Relaxed structures from a DFT study of C on In's site at the P core of the 30° Shockley partial in InP (F-43m)

They can include metastable forms and reference structures, such as a clean host or a free molecule. Learned potentials proposed many of the starting structures, and made any amorphous part.

The defect in the dipole's cell (CIn287P288, charge -1), relaxed in r2SCAN:
576
Lattice="22.3452 -20.4671 0.9988 21.172 20.4671 -0.9253 0 0 16.707" pbc="T T T"
P 13.009 9.773 -0.408
In 27.546 7.23 -0.252
In 15.437 10.622 -0.274
In 29.904 10.647 -0.335
P 17.891 6.379 -0.229
P 25.141 6.379 -0.191
In 20.311 7.225 -0.191
P 20.293 9.781 -0.201
P 27.51 9.786 -0.244
In 22.709 10.634 -0.196
P 15.474 13.187 -0.245
In 17.9 14.04 -0.163
In 25.13 14.047 -0.183
In 25.212 3.822 -0.135
P 22.72 13.189 -0.149
P 17.979 16.599 -0.067
P 25.137 16.594 -0.068
In 20.408 17.468 -0.041
P 13.445 -0.479 0.104
In 27.994 -2.981 0.231
P 10.8 -3.831 0.278
In 11.065 -6.407 0.366
P 32.979 -3.744 0.37
In 32.953 -6.326 0.484
P 8.709 -7.287 0.667
In 6.356 -3 0.815
In 35.421 -2.928 0.855
P 6.354 -0.44 0.964
In 4.035 0.476 1.032
P 42.963 -0.439 1.118
In 40.568 0.423 1.178
P 35.619 -0.395 1.286
P 4.406 3.007 1.258
In 6.882 3.774 1.312
P 6.931 6.346 1.419
In 35.922 3.896 1.517
P 35.964 6.449 1.549
In 9.364 7.18 1.609
P 9.914 -0.66 1.731
P 11.89 2.915 1.732
P 33.518 3.131 1.691
In 31.147 7.302 1.707
P 31.127 9.848 1.737
In 11.798 10.662 1.662
In 14.297 3.815 1.846
P 14.244 6.375 1.762
P 28.762 6.396 1.83
P 16.659 9.783 1.826
P 19.169 2.966 1.946
In 28.823 3.834 1.89
P 21.519 6.371 1.905
In 16.668 7.223 1.851
In 23.932 7.222 1.899
P 23.903 9.777 1.894
In 19.08 10.632 1.886
In 26.311 10.63 1.856
P 19.102 13.19 1.929
P 26.298 13.183 1.904
In 21.52 14.045 1.949
P 31.263 -0.453 1.98
P 26.424 2.972 1.957
In 21.583 3.814 1.966
In 23.978 17.473 2.04
P 24.169 -0.443 2.101
In 12.181 0.392 2.128
In 19.312 0.412 2.114
In 26.57 0.416 2.068
P 21.567 16.603 2.055
P 21.915 -3.838 2.239
In 16.98 -2.99 2.22
P 16.905 -0.432 2.152
P 19.529 -17.483 2.3
In 21.937 -16.619 2.255
P 22.006 -14.06 2.332
In 24.423 -13.212 2.34
P 19.576 -7.236 2.331
In 21.987 -6.393 2.322
P 14.547 -3.827 2.257
In 24.331 -2.995 2.258
In 33.507 0.664 2.336
In 17.197 -13.187 2.389
P 24.447 -10.653 2.364
P 17.197 -10.634 2.405
In 19.605 -9.79 2.36
In 26.871 -9.816 2.412
P 26.859 -7.255 2.377
In 14.71 -6.375 2.395
P 29.234 -3.842 2.352
In 31.655 -2.952 2.394
In 12.343 -9.727 2.515
P 12.284 -7.154 2.499
In 29.282 -6.401 2.456
P 31.732 -10.704 2.557
P 34.169 -7.226 2.6
In 9.947 -3.1 2.576
In 7.518 -6.416 2.762
In 36.604 -6.403 2.831
P 7.539 -3.878 2.867
P 36.666 -3.842 2.926
In 7.816 0.4 2.883
In 39.116 -3.009 3.029
P 2.956 -0.434 3.141
P 39.37 -0.458 3.25
In 0.573 0.437 3.186
In 36.979 0.377 3.356
P 8.135 2.912 3.411
P 37.094 2.964 3.569
In 34.763 7.303 3.642
P 10.586 6.304 3.73
In 10.589 3.717 3.756
In 32.378 3.993 3.808
P 32.342 6.522 3.798
In 13.002 7.208 3.833
P 13.01 9.784 3.773
In 29.922 10.663 3.843
In 27.554 7.237 3.923
P 27.523 9.792 3.933
In 15.436 10.635 3.905
P 15.463 13.199 3.935
P 15.525 2.968 3.969
P 30.033 2.971 3.965
In 17.949 3.814 4.024
In 25.211 3.82 4.038
P 17.887 6.372 3.952
P 25.148 6.377 3.983
In 20.306 7.22 3.989
P 20.288 9.778 3.977
In 22.702 10.632 3.986
P 22.713 13.19 4.033
In 17.89 14.041 4.021
In 25.121 14.052 4.007
In 30.119 0.39 4.106
P 22.808 2.966 4.06
P 17.949 16.599 4.13
P 25.169 16.613 4.11
P 27.729 -0.452 4.194
P 20.563 -0.44 4.187
In 15.645 0.42 4.22
In 22.96 0.412 4.178
In 20.371 17.464 4.155
P 23.128 -17.471 4.344
P 18.259 -3.834 4.301
In 20.673 -2.994 4.304
P 13.213 -0.435 4.342
In 18.315 -16.627 4.396
In 25.551 -16.61 4.353
P 25.63 -14.053 4.436
In 20.795 -13.208 4.425
P 20.811 -10.648 4.447
In 23.226 -9.801 4.447
P 23.206 -7.243 4.418
In 18.353 -6.387 4.411
P 25.56 -3.85 4.365
In 13.469 -2.985 4.42
In 27.98 -2.996 4.413
P 18.387 -14.064 4.464
In 28.064 -13.229 4.495
P 28.097 -10.661 4.511
In 15.986 -9.786 4.495
P 15.948 -7.234 4.46
In 25.627 -6.407 4.452
P 32.996 -3.731 4.545
P 13.576 -10.614 4.568
In 30.525 -9.806 4.624
P 30.538 -7.23 4.564
In 11.111 -6.358 4.652
In 32.959 -6.317 4.659
P 11.071 -3.781 4.73
P 8.731 -7.256 4.822
In 6.409 -3.002 4.978
In 35.466 -2.97 5.029
P 6.7 -0.443 5.06
In 33.592 0.658 5.135
In 4.273 0.43 5.176
P 42.877 -0.442 5.319
In 40.489 0.429 5.387
P 4.439 2.987 5.427
P 35.839 -0.468 5.49
In 6.883 3.812 5.482
P 6.935 6.376 5.591
In 35.946 3.909 5.671
P 35.967 6.461 5.72
In 9.368 7.202 5.788
In 11.801 10.673 5.841
P 11.841 2.883 5.93
P 33.561 3.11 5.866
P 14.231 6.358 5.945
In 31.136 7.301 5.907
P 31.128 9.841 5.92
In 14.271 3.791 6.032
In 28.81 3.832 6.034
P 28.753 6.391 6.007
In 16.658 7.215 6.027
P 16.653 9.777 6.001
In 26.313 10.625 6.031
P 19.19 2.976 6.124
P 26.413 2.968 6.132
In 21.6 3.82 6.143
P 21.528 6.376 6.082
In 23.939 7.222 6.073
P 23.905 9.777 6.07
In 19.076 10.627 6.064
P 19.101 13.186 6.106
P 26.303 13.177 6.081
In 21.516 14.044 6.13
P 31.467 -0.381 6.183
P 21.578 16.603 6.227
In 23.987 17.479 6.216
P 16.967 -0.437 6.26
P 24.14 -0.448 6.292
In 19.357 0.424 6.256
In 26.531 0.413 6.268
In 21.919 -16.613 6.436
P 21.904 -3.838 6.409
In 17.104 -2.991 6.413
In 24.321 -3 6.432
P 19.508 -17.477 6.479
P 21.999 -14.054 6.511
In 24.416 -13.199 6.521
P 24.446 -10.64 6.542
In 19.603 -9.788 6.536
P 19.57 -7.232 6.504
In 21.983 -6.393 6.498
P 14.721 -3.861 6.466
P 29.258 -3.819 6.526
In 12.098 0.389 6.543
In 17.202 -13.184 6.562
P 17.195 -10.631 6.58
In 26.873 -9.805 6.591
P 26.867 -7.242 6.553
In 14.757 -6.413 6.567
In 29.293 -6.383 6.632
In 31.682 -2.907 6.569
P 31.734 -10.688 6.735
In 12.377 -9.83 6.684
P 12.366 -7.289 6.662
P 34.169 -7.218 6.779
In 7.535 -6.449 6.937
In 9.913 -3.096 6.925
In 36.605 -6.401 7.025
P 7.522 -3.906 7.051
P 36.659 -3.843 7.139
In 39.102 -2.993 7.232
P 2.999 -0.425 7.235
In 0.607 0.437 7.307
In 7.676 0.443 7.268
P 39.308 -0.438 7.479
In 36.916 0.461 7.611
P 8.091 2.964 7.598
P 9.932 -0.628 7.742
P 37.093 3.019 7.759
In 34.759 7.282 7.834
P 10.579 6.319 7.908
In 10.565 3.736 7.952
In 32.36 3.91 7.958
P 32.348 6.463 7.969
In 13 7.215 8.012
P 13.013 9.79 7.95
In 29.915 10.652 8.024
P 15.556 2.973 8.138
P 29.994 3.003 8.134
P 17.898 6.389 8.127
In 27.55 7.225 8.106
P 27.518 9.78 8.11
In 15.443 10.632 8.085
P 15.479 13.195 8.114
In 30.172 0.454 8.213
P 22.81 2.969 8.245
In 17.966 3.835 8.195
In 25.216 3.821 8.221
P 25.143 6.376 8.165
In 20.316 7.229 8.166
P 20.292 9.785 8.155
In 22.707 10.634 8.164
P 22.714 13.19 8.212
In 17.906 14.046 8.201
In 25.124 14.041 8.185
P 27.778 -0.436 8.342
P 17.993 16.604 8.303
P 25.156 16.595 8.289
In 20.428 17.467 8.35
P 20.534 -0.431 8.38
In 15.855 0.435 8.369
In 22.937 0.414 8.37
P 23.134 -17.472 8.511
In 25.558 -16.614 8.514
P 18.306 -3.834 8.516
P 25.565 -3.841 8.538
In 20.705 -2.985 8.498
P 13.524 -0.49 8.464
In 18.326 -16.613 8.585
P 18.387 -14.052 8.646
P 25.632 -14.055 8.604
In 20.796 -13.201 8.607
P 20.812 -10.641 8.625
In 23.228 -9.796 8.628
P 23.208 -7.237 8.595
In 18.364 -6.39 8.598
In 25.63 -6.4 8.629
In 13.564 -3.05 8.583
In 27.988 -2.983 8.581
In 28.064 -13.225 8.675
P 28.095 -10.659 8.691
In 15.985 -9.8 8.68
P 15.965 -7.248 8.654
P 30.533 -7.231 8.744
P 32.978 -3.741 8.725
P 13.575 -10.634 8.783
In 30.523 -9.807 8.806
In 11.195 -6.573 8.808
In 32.954 -6.322 8.839
P 11.254 -4.065 8.795
P 8.751 -7.279 8.997
In 6.377 -3.005 9.162
In 35.421 -2.926 9.211
P 6.404 -0.442 9.273
In 4.073 0.467 9.386
P 42.962 -0.438 9.484
In 40.568 0.426 9.538
P 35.618 -0.392 9.641
P 4.409 3.006 9.613
In 6.864 3.827 9.678
P 6.926 6.384 9.783
In 35.923 3.894 9.875
P 35.964 6.446 9.912
P 9.996 -0.689 9.982
P 33.518 3.13 10.047
In 9.367 7.192 9.977
In 11.8 10.667 10.021
P 11.893 2.91 10.075
P 14.248 6.378 10.117
In 31.143 7.305 10.066
P 31.131 9.849 10.101
In 14.299 3.817 10.195
In 28.824 3.835 10.247
P 28.761 6.396 10.191
In 16.672 7.229 10.206
P 16.666 9.789 10.183
P 23.915 9.788 10.249
In 19.088 10.639 10.245
In 26.324 10.644 10.207
P 31.261 -0.453 10.334
P 19.18 2.978 10.306
P 26.425 2.973 10.314
In 21.593 3.826 10.323
P 21.528 6.382 10.262
In 23.94 7.232 10.254
P 19.119 13.199 10.29
P 26.33 13.196 10.255
In 21.539 14.056 10.318
In 26.571 0.418 10.424
P 21.644 16.612 10.431
P 16.949 -0.43 10.517
P 24.171 -0.441 10.459
In 12.245 0.39 10.476
In 19.343 0.427 10.475
In 24.087 17.463 10.45
In 21.937 -16.618 10.615
P 21.921 -3.834 10.601
In 17.116 -2.984 10.611
In 24.336 -2.994 10.615
P 19.528 -17.479 10.655
P 22.004 -14.058 10.688
In 17.195 -13.187 10.747
In 24.422 -13.211 10.7
P 24.443 -10.651 10.72
In 19.604 -9.789 10.717
P 26.855 -7.255 10.733
P 19.578 -7.233 10.691
In 21.989 -6.39 10.679
P 14.747 -3.869 10.676
P 29.228 -3.841 10.705
In 31.65 -2.952 10.747
In 33.505 0.664 10.691
P 17.196 -10.633 10.766
In 26.869 -9.817 10.774
In 14.758 -6.416 10.752
In 29.278 -6.4 10.811
P 31.733 -10.695 10.917
In 12.379 -9.811 10.905
P 12.37 -7.275 10.929
In 10.102 -3.17 10.863
P 34.169 -7.222 10.956
In 7.561 -6.414 11.105
In 36.605 -6.4 11.189
P 7.648 -3.873 11.156
In 7.88 0.409 11.177
P 36.666 -3.84 11.282
In 39.116 -3.009 11.388
P 2.985 -0.437 11.494
In 0.595 0.432 11.541
P 39.367 -0.458 11.606
In 36.977 0.378 11.712
P 8.144 2.917 11.739
P 37.095 2.964 11.928
In 34.769 7.289 12.02
In 10.601 3.688 12.122
P 10.591 6.283 12.085
P 13.012 9.776 12.128
In 32.377 3.994 12.163
P 32.343 6.522 12.154
In 13.001 7.197 12.191
In 29.937 10.716 12.202
P 15.516 2.954 12.319
P 30.033 2.971 12.321
P 17.89 6.374 12.306
P 25.158 6.393 12.339
In 20.311 7.23 12.346
In 27.561 7.263 12.282
P 20.307 9.791 12.333
P 27.542 9.822 12.287
In 15.436 10.632 12.261
In 22.725 10.653 12.344
P 15.466 13.197 12.289
P 22.815 2.976 12.417
In 17.94 3.814 12.38
In 25.217 3.834 12.395
P 22.766 13.215 12.392
In 17.893 14.041 12.376
In 25.183 14.092 12.369
In 22.968 0.422 12.538
In 30.119 0.391 12.462
P 17.963 16.6 12.481
In 20.39 17.46 12.502
P 27.729 -0.452 12.55
P 20.575 -0.434 12.553
In 15.644 0.402 12.569
P 23.137 -17.475 12.699
In 25.562 -16.617 12.714
P 18.304 -3.835 12.715
P 25.559 -3.848 12.725
In 13.404 -3.083 12.694
In 20.705 -2.988 12.686
P 13.236 -0.501 12.662
In 18.315 -16.625 12.753
P 18.385 -14.062 12.823
P 25.632 -14.059 12.793
In 20.794 -13.206 12.781
P 20.809 -10.646 12.804
In 23.224 -9.799 12.804
P 15.963 -7.238 12.85
P 23.204 -7.241 12.776
In 18.363 -6.389 12.782
In 25.626 -6.405 12.809
In 27.979 -2.995 12.769
In 28.066 -13.236 12.875
P 28.097 -10.666 12.875
In 15.994 -9.785 12.866
P 30.535 -7.23 12.919
In 11.153 -6.211 12.95
P 32.991 -3.732 12.898
P 13.593 -10.636 12.975
In 30.522 -9.806 12.984
In 32.955 -6.317 13.014
P 11.024 -3.689 13.129
P 8.788 -7.2 13.177
P 4.218 -3.821 13.43
In 6.725 -2.987 13.382
In 35.46 -2.97 13.38
P 6.756 -0.422 13.371
In 4.309 0.417 13.523
In 33.59 0.657 13.489
P 42.882 -0.444 13.666
In 40.494 0.429 13.737
P 35.836 -0.47 13.844
P 4.459 2.974 13.783
In 6.919 3.748 13.859
In 35.948 3.905 14.033
P 6.946 6.328 13.956
P 35.972 6.455 14.094
In 9.37 7.183 14.14
P 33.562 3.109 14.22
In 11.798 10.664 14.193
P 11.789 2.729 14.283
P 14.211 6.302 14.295
In 31.139 7.316 14.257
P 31.129 9.857 14.273
In 14.214 3.714 14.381
In 28.812 3.84 14.387
P 21.543 6.393 14.435
P 28.758 6.401 14.36
In 16.637 7.188 14.379
In 23.956 7.257 14.425
P 16.649 9.758 14.354
P 23.951 9.822 14.424
In 19.072 10.619 14.415
In 26.364 10.711 14.382
P 26.421 13.288 14.44
P 31.467 -0.382 14.537
P 19.189 2.98 14.477
P 26.416 2.974 14.486
In 21.601 3.833 14.496
P 19.109 13.182 14.455
In 21.527 14.046 14.475
In 24.035 17.472 14.534
P 16.952 -0.436 14.621
In 19.345 0.425 14.612
In 26.534 0.418 14.624
P 21.611 16.605 14.564
P 24.143 -0.445 14.65
P 19.513 -17.479 14.831
In 21.924 -16.617 14.789
P 14.655 -3.84 14.817
P 21.913 -3.837 14.79
In 17.049 -2.991 14.781
In 24.328 -2.997 14.798
In 11.965 0.141 14.839
P 22 -14.057 14.864
In 17.203 -13.182 14.923
In 24.415 -13.201 14.874
P 24.446 -10.642 14.895
In 19.606 -9.788 14.898
In 26.873 -9.807 14.949
P 19.575 -7.233 14.875
P 26.868 -7.244 14.909
In 14.732 -6.384 14.934
In 21.986 -6.393 14.861
P 29.258 -3.819 14.88
In 31.681 -2.908 14.924
P 17.199 -10.629 14.95
In 12.363 -9.765 15.048
P 12.325 -7.218 15.009
In 29.292 -6.383 14.987
P 31.733 -10.703 15.088
P 34.165 -7.226 15.131
In 7.681 -6.275 15.301
In 36.6 -6.405 15.375
P 36.653 -3.846 15.487
P 7.94 -3.66 15.601
In 39.095 -2.995 15.572
P 3.008 -0.429 15.572
In 7.696 0.293 15.649
In 0.615 0.434 15.648
P 39.308 -0.441 15.826
C 9.539 -2.92 16.047
In 36.917 0.456 15.964
P 8.132 2.838 15.965
P 37.096 3.012 16.116
P 9.763 -1.168 16.164
In 34.753 7.308 16.19
In 10.578 3.695 16.294
In 32.362 3.914 16.31
P 10.579 6.284 16.254
P 32.349 6.468 16.318
In 12.995 7.194 16.357
P 15.535 2.962 16.49
P 29.997 3.005 16.485
In 17.95 3.825 16.544
In 30.175 0.456 16.566
P 22.806 2.968 16.596
P 20.523 -0.433 16.734
P 27.782 -0.435 16.695
In 15.795 0.424 16.711
In 22.928 0.412 16.724
In 13.292 -3.029 16.826
P 23.141 -17.475 16.862
In 18.328 -16.616 16.937
In 25.566 -16.617 16.861
P 18.262 -3.831 16.88
P 25.573 -3.841 16.897
In 20.672 -2.986 16.859
P 18.392 -14.056 17.001
P 25.635 -14.059 16.954
In 20.799 -13.204 16.96
In 28.071 -13.244 17.026
P 28.098 -10.674 17.042
P 20.817 -10.645 16.981
In 15.977 -9.78 17.039
In 23.231 -9.798 16.982
P 15.94 -7.227 17.022
P 23.214 -7.24 16.951
In 18.347 -6.386 16.956
In 25.633 -6.399 16.983
P 13.563 -10.6 17.136
P 30.533 -7.237 17.095
In 30.522 -9.813 17.156
